Relaxed surfaces of Ba2CoMoO6 (Fm-3m)

Miller indices refer to the conventional cell with roughly a = 8.1 Å. A slab's termination, or an adsorbate's site, needn't be the most stable one. Unless it was free, the lattice is the bulk crystal's, which may come from another functional.

A (111) slab with OH added as an adsorbate (8 Ba, 4 Co, 1 H, 4 Mo and 25 O atoms, net moment 3 μB), relaxed in r2SCAN+U with the first 11 atoms held:
42
Lattice="5.7347 0 0 0.0159 9.9236 0 0 0 25.1537" pbc="T T F"
Co 0.021 6.617 7.258
O 0.013 8.401 7.732
Ba 0.007 3.246 7.833
O 4.239 5.742 7.77
O 1.543 5.753 7.761
O 1.352 0.804 7.928
O 2.883 3.442 7.909
Ba 2.877 8.365 7.942
O 4.368 0.815 7.952
Mo 5.734 0.073 8.872
Mo 2.883 4.909 8.959
O 2.881 6.56 10.034
O 4.396 9.088 10.049
O 0.01 1.615 10.102
Ba 2.864 1.625 10.103
O 1.499 4.207 10.069
O 4.273 4.209 10.071
O 1.382 9.097 10.051
Ba 0.017 6.678 10.342
Co 0.011 3.323 11.331
Co 2.887 8.291 11.314
Ba 0.027 9.896 12.319
O 2.88 0.112 12.467
O 1.469 2.436 12.612
O 4.243 2.485 12.611
Ba 2.879 5.011 12.557
O 0.026 5.063 12.577
O 1.382 7.466 12.596
O 4.386 7.458 12.592
Mo 2.884 1.683 13.639
Mo 0.015 6.586 13.772
O 1.547 0.627 14.724
O 4.229 0.717 14.71
O 4.407 5.853 14.742
Ba 2.892 8.193 14.744
O 2.816 3.052 14.817
O 1.36 5.886 14.757
Ba 5.728 3.396 14.941
O 5.724 8.296 14.903
Co 0.019 0.103 15.508
O 0.014 1.321 16.873
H 0.904 1.387 17.241

A (111) slab with OH added as an adsorbate (8 Ba, 4 Co, 1 H, 4 Mo and 25 O atoms, net moment 1 μB), relaxed in r2SCAN+U with the first 11 atoms held:
42
Lattice="5.7347 0 0 0.0159 9.9236 0 0 0 25.1537" pbc="T T F"
Co 0.021 6.617 7.258
O 0.013 8.401 7.732
Ba 0.007 3.246 7.833
O 4.239 5.742 7.77
O 1.543 5.753 7.761
O 1.352 0.804 7.928
O 2.883 3.442 7.909
Ba 2.877 8.365 7.942
O 4.368 0.815 7.952
Mo 5.734 0.073 8.872
Mo 2.883 4.909 8.959
O 2.872 6.57 10.026
O 0.043 1.559 10.101
O 1.492 4.207 10.053
O 4.279 4.215 10.056
O 1.502 9.037 10.099
O 4.433 9.069 10.053
Ba 2.866 1.646 10.162
Ba 5.744 6.652 10.362
Co 2.894 8.314 11.313
Co 0.006 3.337 11.371
Ba 5.719 0.02 12.385
O 2.832 0.099 12.401
O 4.146 7.529 12.432
O 4.21 2.5 12.517
Ba 2.902 4.983 12.548
O 1.459 2.487 12.558
O 5.739 5.11 12.585
O 1.296 7.469 12.603
Mo 2.85 1.709 13.674
Mo 0.083 6.567 13.872
O 4.234 0.8 14.612
O 1.528 0.758 14.659
O 2.854 3.151 14.749
O 4.325 5.93 14.655
Ba 2.914 8.292 14.701
O 1.343 5.822 14.848
O 5.705 8.233 14.834
Ba 5.679 3.284 14.99
Co 0.013 0.085 15.666
O 5.636 1.379 17.045
H 0.651 1.394 17.647

A (111) slab with OH added as an adsorbate (8 Ba, 4 Co, 1 H, 4 Mo and 25 O atoms, net moment 1 μB), relaxed in r2SCAN+U with the first 11 atoms held:
42
Lattice="5.7347 0 0 0.0159 9.9236 0 0 0 25.1537" pbc="T T F"
Co 0.021 6.617 7.258
O 0.013 8.401 7.732
Ba 0.007 3.246 7.833
O 4.239 5.742 7.77
O 1.543 5.753 7.761
O 1.352 0.804 7.928
O 2.883 3.442 7.909
Ba 2.877 8.365 7.942
O 4.368 0.815 7.952
Mo 5.734 0.073 8.872
Mo 2.883 4.909 8.959
O 2.88 6.569 10.038
Ba 2.87 1.633 10.133
O 0.01 1.687 10.113
O 1.492 4.2 10.052
O 4.271 4.198 10.054
O 1.368 9.111 10.056
O 4.405 9.099 10.052
Ba 0.014 6.652 10.378
Co 2.885 8.276 11.287
Co 0.01 3.318 11.397
Ba 0.008 0.002 12.342
O 2.884 0.02 12.45
O 0.014 4.811 12.417
O 1.489 2.394 12.5
O 4.251 2.408 12.496
Ba 2.877 4.95 12.555
O 1.345 7.396 12.639
O 4.421 7.385 12.633
Mo 2.882 1.627 13.652
Mo 0.014 6.706 13.932
O 1.531 0.689 14.638
O 4.243 0.73 14.642
O 2.86 3.076 14.711
O 1.34 5.737 14.669
O 4.423 5.734 14.669
Ba 2.892 8.267 14.709
Ba 5.728 3.339 14.963
O 5.737 8.18 15.042
Co 0.029 0.151 15.71
O 5.688 1.455 17.07
H 0.694 1.469 17.682

A (111) slab with OH added as an adsorbate (8 Ba, 4 Co, 1 H, 4 Mo and 25 O atoms, net moment 1 μB), relaxed in r2SCAN+U with the first 11 atoms held:
42
Lattice="5.7347 0 0 0.0159 9.9236 0 0 0 25.1537" pbc="T T F"
Co 0.021 6.617 7.258
O 0.013 8.401 7.732
Ba 0.007 3.246 7.833
O 4.239 5.742 7.77
O 1.543 5.753 7.761
O 1.352 0.804 7.928
O 2.883 3.442 7.909
Ba 2.877 8.365 7.942
O 4.368 0.815 7.952
Mo 5.734 0.073 8.872
Mo 2.883 4.909 8.959
O 2.882 6.556 10.048
O 0.013 1.609 10.099
Ba 2.865 1.626 10.103
O 1.494 4.209 10.062
O 4.275 4.21 10.066
O 1.382 9.093 10.055
O 4.393 9.086 10.054
Ba 0.019 6.687 10.341
Co 0.012 3.301 11.316
Co 2.886 8.288 11.324
Ba 0.022 9.898 12.339
O 2.876 0.1 12.479
O 1.494 2.471 12.568
O 4.244 2.493 12.565
O 0.028 5.036 12.569
Ba 2.887 4.985 12.555
O 1.372 7.464 12.627
O 4.402 7.462 12.631
Mo 2.882 1.692 13.62
Mo 0.019 6.501 13.765
O 1.494 0.728 14.677
O 4.272 0.758 14.667
Ba 2.893 8.206 14.736
O 2.858 3.055 14.808
O 4.405 5.834 14.754
O 1.375 5.877 14.77
Ba 0.007 3.277 15.028
O 5.73 8.242 15.027
Co 0.017 0.024 15.566
O 5.668 1.187 17.032
H 0.618 1.075 17.7

A (111) slab with OH added as an adsorbate (8 Ba, 4 Co, 1 H, 4 Mo and 25 O atoms, net moment 1 μB), relaxed in r2SCAN+U with the first 11 atoms held:
42
Lattice="5.7347 0 0 0.0159 9.9236 0 0 0 25.1537" pbc="T T F"
Co 0.021 6.617 7.258
O 0.013 8.401 7.732
Ba 0.007 3.246 7.833
O 4.239 5.742 7.77
O 1.543 5.753 7.761
O 1.352 0.804 7.928
O 2.883 3.442 7.909
Ba 2.877 8.365 7.942
O 4.368 0.815 7.952
Mo 5.734 0.073 8.872
Mo 2.883 4.909 8.959
O 1.392 9.07 10.044
O 4.385 9.062 10.04
O 0.013 1.598 10.099
Ba 2.864 1.611 10.141
O 1.499 4.227 10.055
O 4.263 4.23 10.062
O 2.882 6.621 10.081
Ba 0.016 6.655 10.362
Co 2.888 8.285 11.336
Co 0.016 3.299 11.365
O 2.896 9.82 12.323
Ba 0.023 9.873 12.349
O 4.212 2.415 12.546
Ba 2.893 4.983 12.542
O 1.511 2.384 12.559
O 0.026 5.002 12.569
O 1.411 7.399 12.557
O 4.355 7.392 12.551
Mo 2.877 1.701 13.727
Mo 0.028 6.544 13.814
O 1.563 0.656 14.597
O 4.227 0.705 14.59
O 1.379 5.798 14.74
O 4.408 5.785 14.73
Ba 2.904 8.168 14.711
O 2.858 3.091 14.819
O 5.744 8.169 14.849
Ba 5.726 3.338 14.996
Co 0.033 0.041 15.617
O 5.691 1.367 16.968
H 0.689 1.352 17.589

A (111) slab with O added as an adsorbate (8 Ba, 4 Co, 4 Mo and 25 O atoms, net moment 2 μB), relaxed in r2SCAN+U with the first 11 atoms held:
41
Lattice="5.7347 0 0 0.0159 9.9236 0 0 0 25.1537" pbc="T T F"
Co 0.021 6.617 7.258
O 0.013 8.401 7.732
Ba 0.007 3.246 7.833
O 4.239 5.742 7.77
O 1.543 5.753 7.761
O 1.352 0.804 7.928
O 2.883 3.442 7.909
Ba 2.877 8.365 7.942
O 4.368 0.815 7.952
Mo 5.734 0.073 8.872
Mo 2.883 4.909 8.959
O 2.882 6.553 10.04
O 4.389 9.087 10.047
O 0.011 1.616 10.115
Ba 2.866 1.627 10.071
O 1.495 4.202 10.06
O 4.269 4.199 10.065
O 1.385 9.096 10.05
Ba 0.017 6.665 10.36
Co 0.007 3.352 11.34
Co 2.886 8.276 11.325
Ba 0.016 9.853 12.321
O 2.879 0.117 12.461
O 0.017 5.049 12.546
Ba 2.885 5.046 12.533
O 1.498 2.498 12.639
O 4.247 2.496 12.645
O 1.393 7.443 12.613
O 4.379 7.442 12.612
Mo 2.868 1.684 13.594
Mo 0.017 6.575 13.814
O 1.463 0.532 14.598
O 4.275 0.522 14.605
O 1.364 5.779 14.731
O 4.404 5.783 14.732
Ba 2.884 8.146 14.816
O 0.024 8.199 14.934
O 2.877 2.824 14.968
Ba 0.01 3.365 15.034
Co 0.004 0.107 15.517
O 0.006 1.134 16.779

A (111) slab with O added as an adsorbate (8 Ba, 4 Co, 4 Mo and 25 O atoms), relaxed in r2SCAN+U with the first 11 atoms held:
41
Lattice="5.7347 0 0 0.0159 9.9236 0 0 0 25.1537" pbc="T T F"
Co 0.021 6.617 7.258
O 0.013 8.401 7.732
Ba 0.007 3.246 7.833
O 4.239 5.742 7.77
O 1.543 5.753 7.761
O 1.352 0.804 7.928
O 2.883 3.442 7.909
Ba 2.877 8.365 7.942
O 4.368 0.815 7.952
Mo 5.734 0.073 8.872
Mo 2.883 4.909 8.959
O 1.382 9.087 10.047
O 4.391 9.082 10.046
O 0.014 1.61 10.101
Ba 2.865 1.625 10.104
O 1.492 4.209 10.063
O 4.273 4.206 10.069
O 2.884 6.553 10.051
Ba 0.018 6.69 10.334
Co 0.009 3.3 11.317
Co 2.885 8.291 11.323
Ba 0.019 9.888 12.341
O 2.872 0.106 12.446
O 1.506 2.487 12.589
O 4.248 2.478 12.588
O 0.02 5.035 12.566
Ba 2.891 4.976 12.557
O 1.378 7.457 12.621
O 4.404 7.463 12.629
Mo 2.874 1.673 13.628
Mo 0.023 6.507 13.751
O 1.48 0.667 14.62
O 4.264 0.652 14.621
O 2.885 3.001 14.847
O 1.373 5.866 14.759
O 4.412 5.855 14.758
Ba 2.89 8.189 14.777
Ba 0.016 3.282 15.041
O 0.029 8.284 15.004
Co 0.006 0.053 15.587
O 0.003 1.141 16.809

A (111) slab with O added as an adsorbate (8 Ba, 4 Co, 4 Mo and 25 O atoms), relaxed in r2SCAN+U with the first 11 atoms held:
41
Lattice="5.7347 0 0 0.0159 9.9236 0 0 0 25.1537" pbc="T T F"
Co 0.021 6.617 7.258
O 0.013 8.401 7.732
Ba 0.007 3.246 7.833
O 4.239 5.742 7.77
O 1.543 5.753 7.761
O 1.352 0.804 7.928
O 2.883 3.442 7.909
Ba 2.877 8.365 7.942
O 4.368 0.815 7.952
Mo 5.734 0.073 8.872
Mo 2.883 4.909 8.959
O 2.885 6.562 10.031
O 0.008 1.612 10.099
Ba 2.868 1.623 10.088
O 1.492 4.21 10.05
O 4.269 4.203 10.059
O 1.393 9.118 10.081
O 4.39 9.097 10.065
Ba 0.026 6.672 10.361
Co 5.71 3.335 11.309
Co 2.907 8.266 11.329
Ba 5.742 9.864 12.36
O 1.451 2.481 12.527
O 0.025 5.03 12.533
Ba 2.914 5.032 12.519
O 2.958 0.089 12.626
O 4.22 2.459 12.578
O 1.423 7.442 12.61
O 4.408 7.444 12.597
Mo 2.758 1.757 13.596
Mo 0.075 6.519 13.806
O 1.488 0.846 14.721
O 1.411 5.723 14.703
O 4.42 5.812 14.727
Ba 2.975 8.174 14.735
O 4.269 0.747 14.786
O 2.925 3.073 14.802
Ba 5.625 3.306 14.947
O 0.107 8.103 14.944
Co 0.198 9.819 15.671
O 4.511 1.014 16.235

A (111) slab with O added as an adsorbate (8 Ba, 4 Co, 4 Mo and 25 O atoms), relaxed in r2SCAN+U with the first 11 atoms held:
41
Lattice="5.7347 0 0 0.0159 9.9236 0 0 0 25.1537" pbc="T T F"
Co 0.021 6.617 7.258
O 0.013 8.401 7.732
Ba 0.007 3.246 7.833
O 4.239 5.742 7.77
O 1.543 5.753 7.761
O 1.352 0.804 7.928
O 2.883 3.442 7.909
Ba 2.877 8.365 7.942
O 4.368 0.815 7.952
Mo 5.734 0.073 8.872
Mo 2.883 4.909 8.959
O 2.874 6.57 10.026
O 4.429 9.065 10.05
O 0.044 1.555 10.099
Ba 2.868 1.649 10.144
O 1.488 4.211 10.051
O 4.278 4.22 10.061
O 1.501 9.037 10.094
Ba 0.027 6.651 10.365
Co 2.929 8.325 11.314
Co 0.018 3.321 11.371
Ba 0.008 0.01 12.369
O 2.849 0.101 12.379
O 4.159 7.529 12.435
O 1.504 2.511 12.529
O 4.235 2.495 12.501
Ba 2.927 4.98 12.56
O 0.009 5.115 12.607
O 1.294 7.468 12.626
Mo 2.872 1.705 13.645
Mo 0.103 6.545 13.88
O 1.492 0.784 14.591
O 4.249 0.755 14.57
O 4.333 5.974 14.676
Ba 2.922 8.299 14.728
O 2.909 3.12 14.751
O 1.355 5.816 14.871
O 5.745 8.265 14.868
Ba 0.007 3.207 15.099
Co 0.008 0.077 15.681
O 5.719 1.189 16.94

A (111) slab with O added as an adsorbate (8 Ba, 4 Co, 4 Mo and 25 O atoms, net moment 4 μB), relaxed in r2SCAN+U with the first 11 atoms held:
41
Lattice="5.7347 0 0 0.0159 9.9236 0 0 0 25.1537" pbc="T T F"
Co 0.021 6.617 7.258
O 0.013 8.401 7.732
Ba 0.007 3.246 7.833
O 4.239 5.742 7.77
O 1.543 5.753 7.761
O 1.352 0.804 7.928
O 2.883 3.442 7.909
Ba 2.877 8.365 7.942
O 4.368 0.815 7.952
Mo 5.734 0.073 8.872
Mo 2.883 4.909 8.959
O 1.39 9.068 10.04
O 4.386 9.064 10.036
O 0.015 1.603 10.1
Ba 2.866 1.613 10.126
O 1.498 4.227 10.058
O 4.261 4.226 10.066
O 2.885 6.618 10.075
Ba 0.015 6.65 10.359
Co 2.883 8.283 11.344
Co 0.016 3.311 11.373
O 2.886 9.839 12.304
Ba 0.02 9.862 12.332
O 1.425 7.395 12.54
O 4.353 7.399 12.545
O 1.524 2.391 12.566
O 4.221 2.395 12.563
O 0.02 5.015 12.578
Ba 2.894 4.996 12.558
Mo 2.877 1.678 13.7
Mo 0.024 6.582 13.812
O 1.531 0.608 14.565
O 4.202 0.605 14.57
O 1.372 5.826 14.744
O 4.411 5.827 14.744
O 2.879 3.028 14.836
O 0.029 8.241 14.786
Ba 2.891 8.167 14.775
Ba 0.024 3.382 15.075
Co 0.009 0.151 15.558
O 0.019 1.33 16.725

A (111) slab with O added as an adsorbate (8 Ba, 4 Co, 4 Mo and 25 O atoms), relaxed in r2SCAN+U with the first 11 atoms held:
41
Lattice="5.7347 0 0 0.0159 9.9236 0 0 0 25.1537" pbc="T T F"
Co 0.021 6.617 7.258
O 0.013 8.401 7.732
Ba 0.007 3.246 7.833
O 4.239 5.742 7.77
O 1.543 5.753 7.761
O 1.352 0.804 7.928
O 2.883 3.442 7.909
Ba 2.877 8.365 7.942
O 4.368 0.815 7.952
Mo 5.734 0.073 8.872
Mo 2.883 4.909 8.959
O 1.491 4.201 10.049
O 2.883 6.564 10.045
O 4.402 9.095 10.048
Ba 2.869 1.634 10.12
O 0.013 1.683 10.112
O 4.272 4.194 10.053
O 1.368 9.104 10.052
Ba 0.015 6.653 10.376
Co 2.884 8.274 11.286
Co 5.737 3.329 11.396
Ba 0.003 0 12.338
O 2.878 0.017 12.437
O 0.009 4.809 12.42
O 1.504 2.412 12.49
O 4.246 2.404 12.481
Ba 2.88 4.959 12.57
O 1.349 7.394 12.647
O 4.427 7.39 12.644
Mo 2.872 1.63 13.62
Mo 0.016 6.727 13.942
O 1.499 0.685 14.592
O 4.246 0.676 14.597
O 2.893 3.034 14.733
O 1.337 5.743 14.676
O 4.425 5.76 14.688
Ba 2.885 8.273 14.743
O 0.023 8.219 15.039
Ba 0.01 3.357 15.058
Co 0.003 0.22 15.72
O 0.017 1.358 16.954

A (111) slab with O added as an adsorbate (8 Ba, 4 Co, 4 Mo and 25 O atoms, net moment 4 μB), relaxed in r2SCAN+U with the first 11 atoms held:
41
Lattice="5.7347 0 0 0.0159 9.9236 0 0 0 25.1537" pbc="T T F"
Co 0.021 6.617 7.258
O 0.013 8.401 7.732
Ba 0.007 3.246 7.833
O 4.239 5.742 7.77
O 1.543 5.753 7.761
O 1.352 0.804 7.928
O 2.883 3.442 7.909
Ba 2.877 8.365 7.942
O 4.368 0.815 7.952
Mo 5.734 0.073 8.872
Mo 2.883 4.909 8.959
O 1.489 4.225 10.041
O 0.018 1.569 10.084
Ba 2.864 1.609 10.148
O 4.27 4.228 10.052
O 2.885 6.614 10.077
O 1.447 9.054 10.063
O 4.344 9.052 10.059
Ba 0.016 6.675 10.337
Co 2.886 8.279 11.279
Co 0.014 3.317 11.351
Ba 0.019 9.896 12.338
O 2.884 9.902 12.322
O 1.515 2.465 12.487
O 4.226 2.461 12.477
Ba 2.897 5.005 12.531
O 0.019 5.097 12.535
O 1.454 7.478 12.485
O 4.302 7.486 12.475
Mo 2.875 1.695 13.626
Mo 0.031 6.581 13.766
O 1.505 0.75 14.542
O 4.242 0.747 14.542
O 2.881 3.1 14.726
O 1.369 5.887 14.709
O 4.406 5.897 14.694
Ba 2.895 8.269 14.653
O 0.026 8.274 14.783
Ba 0.014 3.259 15.073
Co 0.009 0.082 15.629
O 0.006 1.216 16.872

A (111) slab with O added as an adsorbate (8 Ba, 4 Co, 4 Mo and 25 O atoms, net moment 2 μB), relaxed in r2SCAN+U with the first 11 atoms held:
41
Lattice="5.7347 0 0 0.0159 9.9236 0 0 0 25.1537" pbc="T T F"
Co 0.021 6.617 7.258
O 0.013 8.401 7.732
Ba 0.007 3.246 7.833
O 4.239 5.742 7.77
O 1.543 5.753 7.761
O 1.352 0.804 7.928
O 2.883 3.442 7.909
Ba 2.877 8.365 7.942
O 4.368 0.815 7.952
Mo 5.734 0.073 8.872
Mo 2.883 4.909 8.959
O 4.478 9.054 10.022
O 0.037 1.575 10.095
Ba 2.856 1.61 10.149
O 1.494 4.225 10.055
O 4.267 4.226 10.066
O 2.871 6.614 10.069
O 1.505 9.032 10.078
Ba 5.719 6.641 10.398
Co 2.874 8.273 11.266
Co 5.726 3.274 11.376
O 2.829 9.859 12.324
O 4.089 7.459 12.438
Ba 5.715 9.844 12.352
O 1.482 2.412 12.523
O 4.187 2.391 12.501
Ba 2.886 4.94 12.557
O 5.692 5 12.631
O 1.191 7.361 12.679
Mo 2.833 1.634 13.653
Mo 0.046 6.445 13.916
O 1.459 0.678 14.56
O 4.204 0.657 14.552
O 4.242 5.885 14.668
Ba 2.878 8.205 14.707
O 2.863 3.02 14.768
O 1.27 5.685 14.916
O 5.687 8.153 14.919
Ba 5.693 3.136 15.126
Co 5.717 9.905 15.664
O 5.695 1.113 16.907

A (111) slab with O added as an adsorbate (8 Ba, 4 Co, 4 Mo and 25 O atoms), relaxed in r2SCAN+U with the first 11 atoms held:
41
Lattice="5.7347 0 0 0.0159 9.9236 0 0 0 25.1537" pbc="T T F"
Co 0.021 6.617 7.258
O 0.013 8.401 7.732
Ba 0.007 3.246 7.833
O 4.239 5.742 7.77
O 1.543 5.753 7.761
O 1.352 0.804 7.928
O 2.883 3.442 7.909
Ba 2.877 8.365 7.942
O 4.368 0.815 7.952
Mo 5.734 0.073 8.872
Mo 2.883 4.909 8.959
O 1.39 9.063 10.039
O 4.385 9.058 10.036
O 0.015 1.596 10.097
Ba 2.865 1.612 10.13
O 1.495 4.231 10.055
O 4.262 4.233 10.066
O 2.884 6.619 10.09
Ba 0.016 6.661 10.362
Co 2.885 8.286 11.341
Co 0.015 3.292 11.367
O 2.888 9.831 12.299
Ba 0.021 9.867 12.341
O 1.533 2.416 12.534
O 4.218 2.418 12.533
O 0.021 5.016 12.583
Ba 2.894 4.979 12.554
O 1.414 7.401 12.571
O 4.363 7.404 12.574
Mo 2.876 1.697 13.701
Mo 0.024 6.522 13.81
O 1.523 0.67 14.535
O 4.22 0.658 14.535
Ba 2.89 8.17 14.745
O 2.883 3.063 14.824
O 1.376 5.811 14.756
O 4.406 5.81 14.754
O 0.029 8.207 14.879
Ba 0.018 3.287 15.121
Co 0.006 0.037 15.629
O 0.006 1.202 16.844

A (111) slab (8 Ba, 4 Co, 4 Mo and 24 O atoms), relaxed in r2SCAN+U with the first 11 atoms held:
40
Lattice="5.7347 0 0 0.0159 9.9236 0 0 0 25.1537" pbc="T T F"
Co 0.021 6.617 7.258
O 0.013 8.401 7.732
Ba 0.007 3.246 7.833
O 4.239 5.742 7.77
O 1.543 5.753 7.761
O 1.352 0.804 7.928
O 2.883 3.442 7.909
Ba 2.877 8.365 7.942
O 4.368 0.815 7.952
Mo 5.734 0.073 8.872
Mo 2.883 4.909 8.959
O 2.882 6.563 10.022
O 0.004 1.615 10.099
Ba 2.874 1.629 10.129
O 1.492 4.211 10.06
O 4.267 4.199 10.067
O 1.387 9.116 10.074
O 4.388 9.1 10.067
Ba 0.017 6.663 10.347
Co 5.735 3.311 11.331
Co 2.891 8.279 11.332
Ba 0.017 9.895 12.299
Ba 2.876 5 12.532
O 2.909 0.067 12.643
O 1.48 2.421 12.567
O 4.263 2.415 12.623
O 5.741 5.015 12.56
O 1.39 7.445 12.581
O 4.394 7.447 12.59
Mo 2.834 1.725 13.704
Mo 0.023 6.557 13.778
O 2.841 3.217 14.72
O 1.383 5.814 14.704
O 4.405 5.846 14.739
Ba 2.879 8.186 14.726
O 1.491 0.881 14.842
Ba 5.714 3.393 14.837
O 0.073 8.161 14.921
O 4.173 0.932 14.983
Co 5.668 0.01 15.364

A (111) slab with O2H added as an adsorbate (8 Ba, 4 Co, 1 H, 4 Mo and 26 O atoms, net moment 1 μB), relaxed in r2SCAN+U with the first 11 atoms held:
43
Lattice="5.7347 0 0 0.0159 9.9236 0 0 0 25.1537" pbc="T T F"
Co 0.021 6.617 7.258
O 0.013 8.401 7.732
Ba 0.007 3.246 7.833
O 4.239 5.742 7.77
O 1.543 5.753 7.761
O 1.352 0.804 7.928
O 2.883 3.442 7.909
Ba 2.877 8.365 7.942
O 4.368 0.815 7.952
Mo 5.734 0.073 8.872
Mo 2.883 4.909 8.959
O 2.885 6.558 10.031
O 0.016 1.613 10.103
Ba 2.866 1.625 10.108
O 1.495 4.208 10.062
O 4.273 4.204 10.066
O 1.385 9.102 10.059
O 4.389 9.1 10.061
Ba 0.018 6.679 10.333
Co 0.012 3.313 11.322
Co 2.885 8.282 11.322
Ba 0.022 9.894 12.343
Ba 2.896 5 12.539
O 2.857 0.087 12.554
O 1.503 2.473 12.594
O 4.252 2.456 12.583
O 0.013 5.035 12.554
O 1.388 7.445 12.583
O 4.394 7.454 12.59
Mo 2.882 1.699 13.652
Mo 0.024 6.544 13.752
O 4.252 0.744 14.742
O 1.379 5.844 14.722
O 4.409 5.855 14.732
Ba 2.892 8.198 14.744
O 1.468 0.802 14.771
O 2.906 3.069 14.828
Ba 0.043 3.363 14.932
O 0.039 8.233 14.897
Co 0.002 0.006 15.566
O 5.608 0.431 17.355
O 5.359 1.866 17.407
H 4.43 1.871 17.677

A (111) slab with O2H added as an adsorbate (8 Ba, 4 Co, 1 H, 4 Mo and 26 O atoms, net moment 1 μB), relaxed in r2SCAN+U with the first 11 atoms held:
43
Lattice="5.7347 0 0 0.0159 9.9236 0 0 0 25.1537" pbc="T T F"
Co 0.021 6.617 7.258
O 0.013 8.401 7.732
Ba 0.007 3.246 7.833
O 4.239 5.742 7.77
O 1.543 5.753 7.761
O 1.352 0.804 7.928
O 2.883 3.442 7.909
Ba 2.877 8.365 7.942
O 4.368 0.815 7.952
Mo 5.734 0.073 8.872
Mo 2.883 4.909 8.959
O 2.886 6.558 10.034
O 0.017 1.611 10.102
Ba 2.863 1.624 10.113
O 1.495 4.209 10.062
O 4.273 4.205 10.065
O 1.382 9.097 10.057
O 4.388 9.099 10.061
Ba 0.015 6.682 10.329
Co 0.012 3.303 11.323
Co 2.881 8.283 11.323
Ba 0.022 9.9 12.346
O 2.831 0.086 12.544
Ba 2.892 4.986 12.538
O 1.501 2.478 12.595
O 4.243 2.459 12.573
O 0.009 5.032 12.551
O 1.383 7.444 12.586
O 4.396 7.464 12.596
Mo 2.887 1.69 13.656
Mo 0.019 6.526 13.739
O 4.249 0.736 14.708
O 1.372 5.851 14.727
O 4.402 5.856 14.725
Ba 2.888 8.187 14.743
O 1.464 0.816 14.783
O 2.908 3.067 14.829
Ba 0.065 3.354 14.947
O 0.032 8.231 14.919
Co 0.018 9.908 15.573
H 4.093 1.796 17.196
O 5.484 0.509 17.323
O 5.052 1.898 17.299

A (111) slab with O2H added as an adsorbate (8 Ba, 4 Co, 1 H, 4 Mo and 26 O atoms, net moment 1 μB), relaxed in r2SCAN+U with the first 11 atoms held:
43
Lattice="5.7347 0 0 0.0159 9.9236 0 0 0 25.1537" pbc="T T F"
Co 0.021 6.617 7.258
O 0.013 8.401 7.732
Ba 0.007 3.246 7.833
O 4.239 5.742 7.77
O 1.543 5.753 7.761
O 1.352 0.804 7.928
O 2.883 3.442 7.909
Ba 2.877 8.365 7.942
O 4.368 0.815 7.952
Mo 5.734 0.073 8.872
Mo 2.883 4.909 8.959
O 2.881 6.563 10.015
O 0.008 1.62 10.102
Ba 2.875 1.625 10.096
O 1.486 4.213 10.052
O 4.259 4.196 10.07
O 1.388 9.121 10.075
O 4.386 9.104 10.063
Ba 0.023 6.662 10.341
Co 5.726 3.331 11.323
Co 2.891 8.269 11.324
Ba 5.739 9.874 12.348
O 1.534 2.485 12.545
Ba 2.873 5.035 12.534
O 4.389 7.425 12.546
O 2.93 0.067 12.642
O 4.287 2.397 12.632
O 5.736 5.008 12.557
O 1.399 7.427 12.561
Mo 2.814 1.722 13.641
Mo 5.737 6.594 13.77
O 1.408 0.89 14.713
O 1.347 5.826 14.709
O 4.381 5.855 14.713
O 2.956 3.09 14.809
O 0.018 8.236 14.806
Ba 2.858 8.181 14.803
Ba 5.694 3.419 14.862
O 4.245 0.763 14.961
Co 5.718 0.03 15.618
O 1.846 9.33 17.38
O 0.514 9.913 17.384
H 2.367 0.188 17.573

A (111) slab with O2H added as an adsorbate (8 Ba, 4 Co, 1 H, 4 Mo and 26 O atoms, net moment 3 μB), relaxed in r2SCAN+U with the first 11 atoms held:
43
Lattice="5.7347 0 0 0.0159 9.9236 0 0 0 25.1537" pbc="T T F"
Co 0.021 6.617 7.258
O 0.013 8.401 7.732
Ba 0.007 3.246 7.833
O 4.239 5.742 7.77
O 1.543 5.753 7.761
O 1.352 0.804 7.928
O 2.883 3.442 7.909
Ba 2.877 8.365 7.942
O 4.368 0.815 7.952
Mo 5.734 0.073 8.872
Mo 2.883 4.909 8.959
O 2.881 6.559 10.018
O 0.011 1.616 10.104
Ba 2.875 1.62 10.109
O 1.493 4.207 10.065
O 4.27 4.202 10.065
O 1.385 9.108 10.064
O 4.387 9.101 10.061
Ba 0.014 6.667 10.338
Co 0.005 3.316 11.317
Co 2.885 8.268 11.314
Ba 5.75 9.877 12.351
Ba 2.878 5.006 12.54
O 2.882 0.059 12.591
O 1.515 2.439 12.601
O 4.258 2.433 12.592
O 0.017 5.006 12.57
O 1.387 7.424 12.561
O 4.376 7.413 12.555
Mo 2.875 1.687 13.664
Mo 0.015 6.565 13.763
O 1.367 5.847 14.724
O 4.403 5.849 14.732
Ba 2.885 8.192 14.738
O 1.48 0.799 14.793
O 4.314 0.782 14.793
O 2.906 3.08 14.814
O 0.013 8.247 14.804
Ba 5.731 3.364 14.86
Co 0.024 9.916 15.597
O 5.428 0.365 17.345
O 0.888 9.478 17.603
H 1.54 0.223 17.821

A (111) slab with O2H added as an adsorbate (8 Ba, 4 Co, 1 H, 4 Mo and 26 O atoms, net moment 1 μB), relaxed in r2SCAN+U with the first 11 atoms held:
43
Lattice="5.7347 0 0 0.0159 9.9236 0 0 0 25.1537" pbc="T T F"
Co 0.021 6.617 7.258
O 0.013 8.401 7.732
Ba 0.007 3.246 7.833
O 4.239 5.742 7.77
O 1.543 5.753 7.761
O 1.352 0.804 7.928
O 2.883 3.442 7.909
Ba 2.877 8.365 7.942
O 4.368 0.815 7.952
Mo 5.734 0.073 8.872
Mo 2.883 4.909 8.959
O 2.881 6.56 10.024
O 4.397 9.086 10.043
O 0.003 1.618 10.103
Ba 2.867 1.622 10.103
O 1.483 4.214 10.055
O 4.257 4.198 10.091
O 1.387 9.11 10.061
Ba 0.025 6.674 10.328
Co 0.006 3.308 11.341
Co 2.896 8.29 11.315
Ba 0.018 9.894 12.323
O 2.956 0.109 12.505
O 1.555 2.463 12.519
Ba 2.887 5.006 12.564
O 0.032 5.055 12.576
O 1.388 7.465 12.579
O 4.391 7.453 12.563
O 4.339 2.419 12.719
Mo 2.836 1.697 13.646
Mo 0.011 6.583 13.737
O 1.483 0.718 14.64
O 4.397 5.897 14.731
O 2.824 3.103 14.785
O 1.343 5.922 14.765
Ba 2.876 8.206 14.76
O 5.72 8.341 14.857
O 4.065 0.687 14.995
Ba 5.727 3.461 15.073
Co 5.709 0.103 15.511
H 3.963 1.554 16.473
O 0.081 1.35 16.812
O 4.554 1.976 17.158
